Relaxed structures from a DFT study of Ir on W's site in free-standing monolayer 2H-WSe2

They can include metastable forms and reference structures, such as a clean host or a free molecule. Learned potentials proposed many of the starting structures, and made any amorphous part.

A slab (IrSe72W35, net moment 1 μB), relaxed in HSE06:
108
Lattice="19.7233 0 0 -9.8616 17.0809 0 0 0 19" pbc="T T F"
Se 9.863 1.896 7.84
Se 13.149 1.896 7.83
Se 16.443 1.896 7.825
Se 0.033 2.017 7.792
Se 4.94 4.745 7.847
Se 8.223 4.742 7.845
Se 11.508 4.743 7.84
Se 14.795 4.748 7.832
Se -1.648 4.789 7.818
Se 1.657 4.795 7.821
Se -3.291 7.606 7.839
Se -0.001 7.612 7.838
Se 3.293 7.6 7.84
Se 6.579 7.587 7.842
Se 9.867 7.587 7.845
Se 13.151 7.591 7.843
Se -4.934 10.444 7.849
Se -1.65 10.447 7.842
Se 1.637 10.441 7.838
Se 4.925 10.427 7.838
Se 8.221 10.425 7.843
Se 6.539 13.247 7.813
Se -6.569 13.29 7.849
Se -0.011 13.284 7.84
Se 3.27 13.274 7.833
Se 9.873 13.263 7.849
Se 8.144 16.044 7.789
Se -1.649 16.131 7.846
Se 1.631 16.127 7.834
Se 4.893 16.113 7.81
Se 3.303 1.891 7.866
Se 6.582 1.894 7.851
Se 11.515 10.431 7.851
Se -3.296 13.289 7.858
Se -4.94 16.126 7.852
Se -8.347 16.201 8.042
Ir 19.367 0.218 9.385
W 9.861 -0.001 9.502
W 8.227 2.845 9.507
W 11.511 2.842 9.498
W 14.797 2.844 9.485
W -1.619 2.899 9.471
W 1.697 2.928 9.497
W 4.946 2.852 9.515
W -3.287 5.704 9.495
W 0 5.714 9.495
W 3.293 5.708 9.504
W 6.581 5.695 9.507
W 9.867 5.69 9.505
W 13.155 5.69 9.5
W -4.932 8.543 9.507
W 1.646 8.548 9.502
W 4.934 8.538 9.504
W 8.219 8.532 9.506
W 11.511 8.533 9.509
W -1.646 8.55 9.502
W -6.57 11.391 9.516
W -3.288 11.386 9.511
W -0.004 11.389 9.504
W 3.282 11.381 9.499
W 6.564 11.375 9.5
W 9.864 11.368 9.51
W 8.179 14.138 9.49
W -4.937 14.238 9.527
W -1.643 14.235 9.509
W 1.635 14.231 9.498
W 4.916 14.223 9.488
W 11.521 14.174 9.535
W 6.543 17.034 9.463
W -3.285 17.074 9.515
W 3.281 17.074 9.49
W 3.349 0.007 9.558
Se 0.035 1.943 11.119
Se 16.457 1.882 11.12
Se 8.209 16.082 11.096
Se 3.296 1.926 11.179
Se 6.589 1.898 11.174
Se 9.872 1.896 11.165
Se 13.162 1.893 11.152
Se 8.225 4.743 11.168
Se 11.514 4.738 11.162
Se 14.801 4.734 11.155
Se -1.643 4.76 11.158
Se 1.645 4.791 11.176
Se 4.939 4.754 11.17
Se -3.287 7.595 11.164
Se -0.001 7.604 11.162
Se 3.29 7.601 11.167
Se 6.577 7.589 11.169
Se 9.865 7.585 11.168
Se 13.154 7.583 11.168
Se -4.929 10.435 11.174
Se -1.643 10.441 11.17
Se 1.641 10.441 11.166
Se 4.924 10.432 11.165
Se 8.213 10.427 11.167
Se 11.509 10.426 11.174
Se -6.562 13.276 11.207
Se -3.282 13.282 11.173
Se 0 13.284 11.168
Se 3.278 13.281 11.156
Se 6.536 13.26 11.171
Se 9.844 13.265 11.171
Se -8.185 16.126 11.201
Se -4.899 16.121 11.211
Se -1.635 16.131 11.171
Se 1.644 16.129 11.159
Se 4.922 16.123 11.151

A slab (IrSe72W35, charge -1), relaxed in r2SCAN+rVV10:
108
Lattice="19.7951 0 0 -9.8975 17.143 0 0 0 19" pbc="T T F"
Se 7.989 16.05 7.581
Se 4.81 16.15 7.745
Se 9.887 1.911 7.832
Se 13.165 1.911 7.79
Se 16.469 1.903 7.764
Se 0.067 1.951 7.762
Se -1.646 4.769 7.785
Se 1.679 4.766 7.804
Se 8.255 4.778 7.847
Se 11.541 4.782 7.828
Se 14.84 4.778 7.804
Se -3.302 7.622 7.827
Se 0.003 7.606 7.831
Se 3.307 7.61 7.84
Se 6.611 7.635 7.849
Se 9.902 7.647 7.849
Se 13.191 7.644 7.838
Se -1.661 10.47 7.838
Se 1.632 10.455 7.83
Se 4.935 10.458 7.832
Se 8.267 10.508 7.847
Se -0.03 13.316 7.833
Se 3.246 13.296 7.802
Se 6.542 13.283 7.81
Se -1.665 16.182 7.844
Se 1.593 16.176 7.809
Se 3.387 1.879 7.875
Se 6.624 1.905 7.866
Se 4.973 4.767 7.861
Se -4.952 10.492 7.855
Se 11.546 10.521 7.868
Se -3.313 13.339 7.871
Se -6.601 13.385 7.917
Se 9.96 13.427 7.904
Se -4.958 16.198 7.914
Se -8.373 16.342 8.164
Ir 19.18 0.111 9.229
W -1.612 2.856 9.416
W 14.829 2.853 9.44
W 8.164 14.327 9.443
W 6.485 17.056 9.377
W 1.785 2.893 9.49
W 4.994 2.87 9.539
W 8.268 2.873 9.515
W 11.548 2.864 9.481
W -3.29 5.698 9.472
W 0.002 5.684 9.477
W 3.295 5.714 9.509
W 6.617 5.736 9.516
W 9.904 5.733 9.505
W 13.201 5.725 9.486
W -4.945 8.57 9.503
W -1.649 8.559 9.495
W 1.651 8.558 9.498
W 4.947 8.572 9.508
W 8.254 8.602 9.513
W 11.55 8.596 9.514
W -6.585 11.438 9.536
W -3.292 11.421 9.52
W -0.008 11.412 9.5
W 3.278 11.413 9.49
W 6.581 11.414 9.496
W 9.89 11.478 9.528
W -1.645 14.281 9.517
W 1.626 14.271 9.482
W 4.88 14.274 9.45
W -3.264 17.137 9.538
W -0.01 17.141 9.496
W 3.248 17.14 9.454
W 3.393 0.058 9.649
W -4.925 14.288 9.576
W -8.179 14.341 9.653
Se 0.085 1.732 10.964
Se 13.204 1.902 11.124
Se 16.5 1.862 11.051
Se -1.641 4.699 11.128
Se 14.856 4.738 11.128
Se -0.003 7.587 11.148
Se 3.273 13.323 11.145
Se 6.544 13.343 11.119
Se 1.637 16.183 11.145
Se 4.885 16.18 11.11
Se 8.133 16.184 11.078
Se 6.646 1.916 11.197
Se 9.92 1.909 11.162
Se 3.36 1.97 11.24
Se 1.642 4.757 11.176
Se 4.968 4.794 11.182
Se 8.267 4.781 11.178
Se 11.56 4.766 11.153
Se -3.292 7.59 11.153
Se 3.296 7.615 11.172
Se 6.607 7.642 11.177
Se 9.903 7.638 11.174
Se 13.202 7.619 11.165
Se -4.935 10.459 11.184
Se -1.643 10.452 11.172
Se 1.641 10.459 11.163
Se 4.93 10.478 11.166
Se 8.241 10.509 11.18
Se 11.538 10.502 11.186
Se -6.545 13.302 11.249
Se -3.265 13.314 11.203
Se 0.004 13.317 11.167
Se 9.852 13.421 11.177
Se -1.619 16.184 11.188
Se -4.858 16.191 11.256
Se -8.023 16.135 11.419

A slab (IrSe72W35, charge -1, net moment 2 μB), relaxed in r2SCAN+rVV10:
108
Lattice="19.7951 0 0 -9.8975 17.143 0 0 0 19" pbc="T T F"
Se 0.049 2.098 7.626
Se 8.105 16.051 7.626
Se 16.482 1.913 7.713
Se -1.663 4.844 7.714
Se 1.677 4.834 7.744
Se 6.55 13.273 7.744
Se 4.871 16.161 7.715
Se 6.595 1.893 7.823
Se 9.883 1.904 7.792
Se 13.176 1.905 7.754
Se 4.956 4.75 7.81
Se 8.244 4.759 7.806
Se 11.538 4.768 7.785
Se 14.836 4.78 7.754
Se 3.311 7.632 7.791
Se 6.604 7.616 7.804
Se 9.898 7.624 7.806
Se 13.191 7.633 7.792
Se -3.309 7.651 7.773
Se 0.002 7.654 7.772
Se -4.951 10.493 7.808
Se -1.657 10.494 7.792
Se 1.643 10.481 7.784
Se 4.944 10.46 7.791
Se 8.262 10.476 7.81
Se 11.556 10.485 7.823
Se -3.313 13.342 7.83
Se -0.018 13.332 7.792
Se 3.27 13.314 7.772
Se -1.665 16.185 7.808
Se 1.617 16.183 7.773
Se 3.317 1.843 7.852
Se 9.96 13.349 7.852
Se -6.601 13.361 7.869
Se -4.974 16.179 7.869
Se -8.409 16.283 8.117
Ir 19.253 0.312 9.155
W -1.617 2.937 9.342
W 6.546 17.075 9.342
W 11.548 2.854 9.44
W 14.844 2.859 9.393
W 1.701 2.957 9.415
W -3.301 5.733 9.417
W -0.005 5.739 9.416
W 13.2 5.715 9.44
W -1.652 8.584 9.444
W 1.652 8.583 9.45
W 3.291 11.422 9.45
W 8.188 14.191 9.415
W 1.638 14.282 9.444
W 4.925 14.278 9.416
W 3.282 17.136 9.418
W 4.955 2.855 9.49
W 8.251 2.855 9.472
W 3.3 5.732 9.456
W 6.599 5.715 9.471
W 9.898 5.714 9.463
W -4.948 8.575 9.457
W 4.95 8.571 9.464
W 8.248 8.57 9.471
W 11.55 8.57 9.472
W -6.582 11.42 9.495
W -3.293 11.425 9.477
W -0.001 11.43 9.457
W 6.583 11.419 9.456
W 9.903 11.424 9.49
W -4.934 14.277 9.534
W -1.643 14.283 9.477
W -3.283 17.133 9.495
W -0.002 17.141 9.457
W -8.2 14.247 9.61
W -6.541 17.121 9.61
Se 0.037 1.887 10.952
Se 16.531 1.885 10.999
Se 8.281 16.167 10.953
Se 9.914 1.904 11.121
Se 13.22 1.902 11.08
Se 14.861 4.743 11.08
Se -1.651 4.761 11.071
Se 1.631 4.807 11.114
Se 4.945 4.775 11.136
Se 8.254 4.763 11.133
Se 11.56 4.755 11.11
Se -3.294 7.612 11.106
Se -0.005 7.622 11.101
Se 3.295 7.629 11.124
Se 6.597 7.62 11.134
Se 9.9 7.614 11.133
Se 13.206 7.605 11.121
Se -4.932 10.455 11.144
Se -1.639 10.468 11.127
Se 1.648 10.477 11.121
Se 4.938 10.475 11.124
Se 8.235 10.473 11.136
Se 0.013 13.329 11.127
Se 3.294 13.336 11.101
Se 6.55 13.327 11.114
Se -1.623 16.187 11.144
Se 1.659 16.19 11.106
Se 4.949 16.193 11.071
Se 3.277 1.941 11.157
Se 6.611 1.908 11.151
Se 11.55 10.464 11.151
Se -6.545 13.278 11.217
Se -3.265 13.314 11.161
Se 9.855 13.335 11.157
Se -4.874 16.172 11.217
Se -8.061 16.083 11.374

A slab (IrSe72W35, charge -1), relaxed in r2SCAN+rVV10:
108
Lattice="19.7951 0 0 -9.8975 17.143 0 0 0 19" pbc="T T F"
Se 3.26 1.887 7.846
Se 6.575 1.896 7.839
Se 9.879 1.902 7.835
Se 13.171 1.907 7.838
Se 16.442 1.949 7.821
Se -1.666 4.829 7.797
Se 1.634 4.787 7.828
Se 4.926 4.753 7.839
Se 8.229 4.755 7.837
Se 11.531 4.761 7.835
Se 14.827 4.784 7.839
Se -3.306 7.637 7.833
Se -0.002 7.641 7.839
Se 3.294 7.63 7.835
Se 6.583 7.612 7.835
Se 9.885 7.612 7.835
Se 13.19 7.619 7.834
Se -4.94 10.468 7.833
Se -1.642 10.485 7.833
Se 1.656 10.49 7.833
Se 4.955 10.488 7.838
Se 8.233 10.459 7.838
Se 11.553 10.455 7.839
Se -6.553 13.292 7.797
Se -3.285 13.328 7.839
Se 0.011 13.339 7.833
Se 3.318 13.349 7.847
Se 9.905 13.271 7.821
Se 6.615 13.357 7.814
Se -4.939 16.172 7.828
Se -1.647 16.187 7.835
Se 1.659 16.196 7.838
Se 4.974 16.2 7.814
Se -0.081 1.992 7.861
Se -8.218 16.084 7.861
Se 8.425 16.298 8.008
W 9.896 -0.001 9.5
W 16.429 0.083 9.5
Ir 0.325 0.192 9.5
W 4.919 2.845 9.5
W 8.227 2.85 9.5
W 1.611 2.907 9.5
W 11.523 2.859 9.5
W 14.813 2.874 9.5
W 17.999 2.991 9.5
W -3.296 5.741 9.5
W -0.017 5.733 9.5
W 3.284 5.726 9.5
W 6.578 5.707 9.5
W 9.881 5.709 9.5
W 13.177 5.723 9.5
W -1.656 8.588 9.5
W 1.652 8.589 9.5
W 4.943 8.577 9.5
W 8.233 8.556 9.5
W 11.541 8.556 9.5
W 14.842 8.573 9.5
W -6.577 11.424 9.5
W -3.292 11.422 9.5
W 0.008 11.438 9.5
W 3.305 11.435 9.5
W 9.892 11.398 9.5
W 6.596 11.454 9.5
W 11.584 14.1 9.5
W 8.284 14.193 9.5
W -4.945 14.269 9.5
W -1.637 14.285 9.5
W 1.654 14.294 9.5
W 4.984 14.31 9.5
W -6.579 17.091 9.5
W -3.301 17.13 9.5
W 3.316 17.135 9.5
Se 8.425 16.298 10.992
Se -0.081 1.992 11.138
Se -8.218 16.084 11.139
Se 3.26 1.887 11.154
Se 6.575 1.896 11.161
Se 9.879 1.902 11.164
Se 13.171 1.907 11.162
Se 16.442 1.949 11.179
Se -1.666 4.829 11.203
Se 1.634 4.787 11.171
Se 4.926 4.753 11.161
Se 8.229 4.755 11.162
Se 11.531 4.761 11.164
Se 14.827 4.784 11.161
Se -3.306 7.637 11.167
Se -0.002 7.641 11.161
Se 3.294 7.63 11.165
Se 6.583 7.611 11.164
Se 9.885 7.612 11.164
Se 13.189 7.619 11.166
Se -4.94 10.469 11.167
Se -1.642 10.485 11.167
Se 1.656 10.49 11.167
Se 4.955 10.488 11.162
Se 8.233 10.459 11.162
Se 11.553 10.455 11.161
Se -6.553 13.292 11.203
Se -3.285 13.328 11.161
Se 0.011 13.339 11.167
Se 3.318 13.349 11.154
Se 9.905 13.271 11.179
Se 6.616 13.357 11.186
Se -4.939 16.172 11.171
Se -1.647 16.187 11.165
Se 1.659 16.197 11.162
Se 4.974 16.2 11.186

A slab (IrSe72W35, charge -1), relaxed in HSE06:
108
Lattice="19.7233 0 0 -9.8616 17.0809 0 0 0 19" pbc="T T F"
Se 7.94 15.989 7.586
Se 4.781 16.089 7.749
Se 0.07 1.924 7.779
Se 9.852 1.906 7.836
Se 13.116 1.904 7.795
Se 16.411 1.895 7.771
Se -1.639 4.745 7.791
Se 1.674 4.744 7.812
Se 11.499 4.766 7.833
Se 14.786 4.76 7.81
Se -3.29 7.591 7.833
Se 0.001 7.575 7.837
Se 3.293 7.582 7.843
Se 13.143 7.617 7.841
Se -1.658 10.43 7.842
Se 1.623 10.415 7.835
Se 4.912 10.419 7.835
Se 8.234 10.472 7.848
Se 3.228 13.246 7.806
Se 6.511 13.233 7.813
Se -0.033 13.266 7.837
Se -1.659 16.124 7.847
Se 1.582 16.116 7.813
Se 3.385 1.879 7.875
Se 6.604 1.901 7.869
Se 4.956 4.755 7.864
Se 8.226 4.763 7.85
Se 6.586 7.61 7.853
Se 9.866 7.621 7.852
Se -4.936 10.454 7.858
Se 11.501 10.485 7.87
Se -6.58 13.338 7.916
Se -3.304 13.292 7.874
Se 9.923 13.382 7.901
Se -4.937 16.143 7.914
Se -8.331 16.291 8.156
Ir 19.119 0.072 9.226
W -1.605 2.839 9.419
W 14.775 2.841 9.441
W 8.129 14.278 9.44
W 6.448 16.995 9.378
W 9.849 -0.001 9.497
W 1.783 2.872 9.491
W 4.981 2.865 9.539
W 8.241 2.865 9.515
W 11.506 2.854 9.482
W -3.277 5.673 9.474
W 0 5.66 9.479
W 3.285 5.696 9.509
W 6.595 5.719 9.516
W 9.868 5.715 9.506
W 13.152 5.705 9.487
W -4.929 8.539 9.504
W -1.645 8.526 9.496
W 1.643 8.525 9.499
W 4.926 8.541 9.508
W 8.224 8.574 9.512
W 11.507 8.566 9.514
W -6.564 11.4 9.534
W -3.282 11.38 9.52
W -0.012 11.37 9.501
W 3.263 11.371 9.491
W 6.553 11.372 9.495
W 9.851 11.441 9.525
W -1.642 14.23 9.517
W 1.616 14.218 9.483
W 4.855 14.22 9.451
W -3.25 17.077 9.536
W 3.23 17.077 9.455
W 3.39 0.07 9.643
W -4.911 14.239 9.572
W -8.154 14.294 9.643
Se 0.088 1.696 10.951
Se 16.44 1.852 11.048
Se 13.155 1.895 11.122
Se -1.634 4.676 11.128
Se 14.801 4.72 11.126
Se -3.282 7.56 11.15
Se -0.004 7.556 11.146
Se 3.256 13.273 11.143
Se 6.517 13.294 11.113
Se 1.626 16.123 11.143
Se 4.857 16.118 11.109
Se 8.09 16.126 11.069
Se 6.625 1.911 11.192
Se 9.885 1.904 11.159
Se 3.356 1.968 11.237
Se 1.638 4.734 11.17
Se 4.952 4.781 11.179
Se 8.238 4.766 11.175
Se 11.518 4.75 11.15
Se 3.283 7.587 11.17
Se 6.583 7.617 11.173
Se 9.867 7.613 11.17
Se 13.152 7.593 11.162
Se -4.921 10.424 11.18
Se -1.641 10.413 11.169
Se 1.631 10.42 11.16
Se 4.91 10.439 11.163
Se 8.21 10.474 11.174
Se 11.493 10.468 11.179
Se -6.528 13.261 11.241
Se -3.258 13.268 11.198
Se 0 13.268 11.164
Se 9.816 13.377 11.169
Se -4.841 16.135 11.25
Se -1.615 16.126 11.185
Se -7.985 16.083 11.414

A slab (IrSe72W35, charge -1, net moment 2 μB), relaxed in HSE06:
108
Lattice="19.7233 0 0 -9.8616 17.0809 0 0 0 19" pbc="T T F"
Se 0.048 2.093 7.633
Se 8.072 15.992 7.632
Se 16.423 1.905 7.72
Se -1.656 4.83 7.718
Se 1.672 4.818 7.747
Se 6.525 13.224 7.748
Se 4.85 16.1 7.718
Se 6.573 1.886 7.824
Se 9.848 1.896 7.795
Se 13.129 1.897 7.758
Se 4.939 4.734 7.812
Se 8.216 4.742 7.808
Se 11.497 4.75 7.788
Se 14.783 4.762 7.758
Se -3.297 7.624 7.777
Se 0.002 7.627 7.775
Se 3.298 7.605 7.793
Se 6.58 7.588 7.806
Se 9.863 7.595 7.808
Se 13.143 7.604 7.795
Se 1.636 10.443 7.788
Se 4.924 10.422 7.794
Se 8.232 10.437 7.813
Se 11.514 10.445 7.825
Se -4.933 10.454 7.811
Se -1.651 10.456 7.795
Se -3.302 13.293 7.832
Se -0.019 13.283 7.795
Se 3.257 13.265 7.775
Se -1.658 16.126 7.811
Se 1.611 16.124 7.777
Se 3.309 1.837 7.852
Se -6.577 13.311 7.87
Se 9.925 13.297 7.853
Se -4.954 16.121 7.869
Se -8.379 16.225 8.121
Ir 19.187 0.309 9.153
W -1.612 2.93 9.342
W 6.518 17.012 9.343
W 11.507 2.844 9.44
W 14.79 2.848 9.394
W 1.696 2.945 9.413
W -3.289 5.713 9.418
W -0.005 5.72 9.416
W 13.152 5.694 9.44
W -1.646 8.553 9.444
W 1.646 8.552 9.449
W 3.279 11.38 9.449
W 8.159 14.14 9.413
W 1.632 14.23 9.445
W 4.905 14.224 9.416
W 3.269 17.073 9.418
W 4.94 2.846 9.488
W 8.222 2.845 9.471
W 3.29 5.714 9.455
W 6.577 5.695 9.47
W 9.863 5.693 9.462
W -4.93 8.544 9.457
W 4.932 8.539 9.463
W 8.218 8.538 9.47
W 11.509 8.537 9.471
W -6.558 11.378 9.494
W -3.282 11.383 9.476
W -0.001 11.388 9.457
W 6.558 11.375 9.455
W 9.867 11.38 9.488
W -4.916 14.226 9.531
W -1.638 14.231 9.476
W -3.27 17.071 9.494
W -0.003 17.078 9.457
W -8.171 14.191 9.606
W -6.514 17.062 9.606
Se 0.036 1.88 10.945
Se 8.25 16.109 10.946
Se 16.472 1.877 10.995
Se 6.588 1.901 11.146
Se 9.879 1.897 11.118
Se 13.173 1.894 11.077
Se -1.645 4.746 11.068
Se 8.225 4.746 11.128
Se 11.519 4.737 11.107
Se 14.808 4.725 11.076
Se 1.627 4.789 11.107
Se 4.928 4.758 11.131
Se -3.282 7.585 11.103
Se -0.004 7.595 11.097
Se 3.283 7.602 11.12
Se 6.574 7.592 11.13
Se 9.864 7.585 11.128
Se 13.158 7.577 11.118
Se -4.914 10.417 11.14
Se -1.634 10.43 11.124
Se 1.642 10.439 11.117
Se 4.919 10.436 11.12
Se 8.205 10.434 11.131
Se 11.509 10.425 11.146
Se 0.012 13.28 11.124
Se 3.281 13.287 11.098
Se 6.527 13.277 11.108
Se -1.617 16.128 11.14
Se 1.652 16.131 11.103
Se 4.929 16.132 11.068
Se 3.267 1.937 11.15
Se -6.521 13.23 11.212
Se -3.254 13.266 11.156
Se 9.817 13.283 11.151
Se -4.856 16.113 11.211
Se -8.028 16.023 11.368

A slab (IrSe72W35, charge -1), relaxed in HSE06:
108
Lattice="19.7233 0 0 -9.8616 17.0809 0 0 0 19" pbc="T T F"
Se 6.554 1.886 7.843
Se 9.845 1.893 7.839
Se 13.123 1.898 7.841
Se 16.38 1.945 7.824
Se 4.91 4.732 7.843
Se 8.201 4.735 7.841
Se 11.491 4.742 7.839
Se -1.66 4.811 7.803
Se 1.632 4.77 7.831
Se 14.775 4.767 7.842
Se -3.29 7.61 7.836
Se 0.001 7.612 7.843
Se 3.286 7.601 7.839
Se 6.562 7.58 7.839
Se 9.852 7.58 7.839
Se 13.145 7.589 7.837
Se -4.916 10.427 7.836
Se -1.631 10.446 7.836
Se 4.94 10.447 7.84
Se 8.205 10.416 7.841
Se 11.516 10.412 7.842
Se 1.655 10.451 7.837
Se -6.525 13.237 7.804
Se 9.874 13.212 7.823
Se -3.269 13.276 7.843
Se 0.016 13.288 7.837
Se 6.599 13.305 7.819
Se -4.914 16.109 7.831
Se -1.636 16.126 7.839
Se 1.656 16.135 7.84
Se 4.961 16.143 7.819
Se 3.25 1.876 7.852
Se -0.08 1.983 7.869
Se 3.313 13.3 7.85
Se -8.185 16.02 7.869
Se 8.415 16.246 8.018
W 16.379 0.088 9.499
Ir 0.336 0.194 9.5
W 4.904 2.832 9.5
W 8.2 2.836 9.5
W 11.482 2.846 9.5
W 1.608 2.9 9.5
W 14.758 2.865 9.5
W 17.933 2.975 9.5
W -3.285 5.724 9.5
W -0.012 5.712 9.5
W 3.275 5.704 9.5
W 6.556 5.683 9.5
W 9.847 5.685 9.5
W 13.131 5.701 9.5
W -4.932 8.54 9.5
W 4.93 8.544 9.5
W 8.206 8.52 9.5
W 11.503 8.521 9.5
W -1.646 8.556 9.5
W 1.649 8.557 9.5
W 9.86 11.348 9.5
W -6.547 11.374 9.5
W -3.275 11.377 9.5
W 0.012 11.394 9.5
W 3.298 11.392 9.5
W 6.575 11.406 9.499
W 11.542 14.042 9.5
W 8.266 14.14 9.499
W -4.921 14.214 9.5
W -1.627 14.23 9.5
W 1.653 14.241 9.5
W 4.972 14.258 9.499
W -6.546 17.023 9.5
W -3.285 17.064 9.5
W 0.003 17.077 9.5
W 3.304 17.072 9.499
Se 8.415 16.245 10.98
Se 3.25 1.876 11.149
Se -0.08 1.982 11.13
Se 3.313 13.3 11.149
Se -8.185 16.02 11.13
Se 6.554 1.886 11.158
Se 9.846 1.892 11.162
Se 13.123 1.898 11.158
Se 16.38 1.944 11.175
Se 4.91 4.732 11.158
Se 8.201 4.735 11.16
Se 11.491 4.742 11.161
Se -1.66 4.81 11.196
Se 1.632 4.77 11.17
Se 14.775 4.767 11.158
Se -3.29 7.609 11.165
Se 0.001 7.612 11.158
Se 3.286 7.601 11.162
Se 6.562 7.58 11.162
Se 9.852 7.58 11.161
Se 13.145 7.589 11.163
Se -4.917 10.427 11.165
Se -1.631 10.446 11.164
Se 4.94 10.448 11.16
Se 8.205 10.416 11.158
Se 11.516 10.412 11.158
Se 1.655 10.451 11.163
Se -6.526 13.238 11.197
Se 9.873 13.213 11.176
Se -3.269 13.276 11.158
Se 0.017 13.288 11.163
Se 6.599 13.306 11.179
Se -4.914 16.109 11.17
Se -1.635 16.126 11.162
Se 1.657 16.135 11.16
Se 4.961 16.143 11.179

A slab (IrSe72W35, charge -1), relaxed in HSE06:
108
Lattice="19.7233 0 0 -9.8616 17.0809 0 0 0 19" pbc="T T F"
Se 0.044 2.093 7.632
Se 8.071 15.996 7.632
Se 16.422 1.906 7.722
Se -1.656 4.831 7.717
Se 4.849 16.1 7.717
Se 6.574 1.885 7.821
Se 9.848 1.896 7.793
Se 13.128 1.897 7.755
Se 4.94 4.73 7.812
Se 8.216 4.741 7.806
Se 11.497 4.75 7.786
Se 1.671 4.807 7.753
Se 14.783 4.763 7.755
Se -3.296 7.625 7.774
Se 0.005 7.625 7.774
Se 3.3 7.601 7.793
Se 6.581 7.587 7.804
Se 9.863 7.595 7.806
Se 13.144 7.604 7.793
Se 1.639 10.441 7.786
Se 4.929 10.423 7.793
Se 8.235 10.437 7.812
Se 11.516 10.444 7.821
Se -4.932 10.454 7.808
Se -1.649 10.454 7.793
Se 6.534 13.23 7.753
Se -3.3 13.293 7.828
Se -0.017 13.282 7.793
Se 3.26 13.264 7.774
Se -1.658 16.124 7.808
Se 1.611 16.123 7.774
Se 3.308 1.84 7.851
Se -6.579 13.31 7.871
Se 9.922 13.296 7.851
Se -4.955 16.123 7.871
Se -8.397 16.235 8.138
Ir 19.16 0.325 9.167
W -1.612 2.935 9.344
W 6.514 17.009 9.344
W 11.506 2.844 9.438
W 14.788 2.85 9.393
W 1.698 2.933 9.419
W -3.29 5.715 9.416
W -0.005 5.719 9.416
W 13.152 5.694 9.438
W 1.648 8.55 9.448
W -1.644 8.552 9.442
W 3.281 11.379 9.448
W 8.17 14.143 9.419
W 1.634 14.229 9.442
W 4.906 14.225 9.416
W 3.268 17.073 9.416
W 4.943 2.842 9.488
W 8.222 2.845 9.469
W 3.29 5.708 9.455
W 6.578 5.695 9.468
W 9.863 5.692 9.46
W -4.929 8.545 9.454
W 4.935 8.538 9.461
W 8.219 8.537 9.468
W 11.509 8.538 9.469
W -6.557 11.374 9.492
W -3.28 11.384 9.473
W 0.001 11.387 9.455
W 6.563 11.377 9.455
W 9.872 11.379 9.488
W -4.913 14.224 9.529
W -1.637 14.229 9.473
W -3.268 17.072 9.492
W -0.003 17.077 9.454
W -8.176 14.201 9.605
W -6.525 17.061 9.605
Se 0.027 1.891 10.957
Se 16.469 1.879 10.994
Se 8.237 16.111 10.957
Se 6.591 1.899 11.146
Se 9.879 1.896 11.115
Se 13.171 1.895 11.075
Se 8.225 4.745 11.126
Se 11.518 4.737 11.104
Se 14.806 4.727 11.075
Se -1.648 4.751 11.069
Se 1.627 4.785 11.107
Se 4.93 4.755 11.13
Se -3.282 7.586 11.101
Se -0.003 7.595 11.097
Se 3.285 7.599 11.118
Se 6.575 7.591 11.129
Se 9.865 7.585 11.126
Se 13.159 7.577 11.115
Se -4.912 10.418 11.137
Se -1.632 10.43 11.121
Se 1.644 10.438 11.115
Se 4.923 10.436 11.118
Se 8.209 10.433 11.13
Se 11.512 10.423 11.146
Se 0.013 13.279 11.121
Se 3.283 13.285 11.097
Se 6.531 13.279 11.107
Se -1.617 16.126 11.137
Se 1.651 16.13 11.101
Se 4.924 16.132 11.069
Se 3.271 1.936 11.153
Se -6.522 13.229 11.207
Se -3.253 13.265 11.155
Se 9.82 13.28 11.153
Se -4.856 16.114 11.206
Se -8.031 16.024 11.368
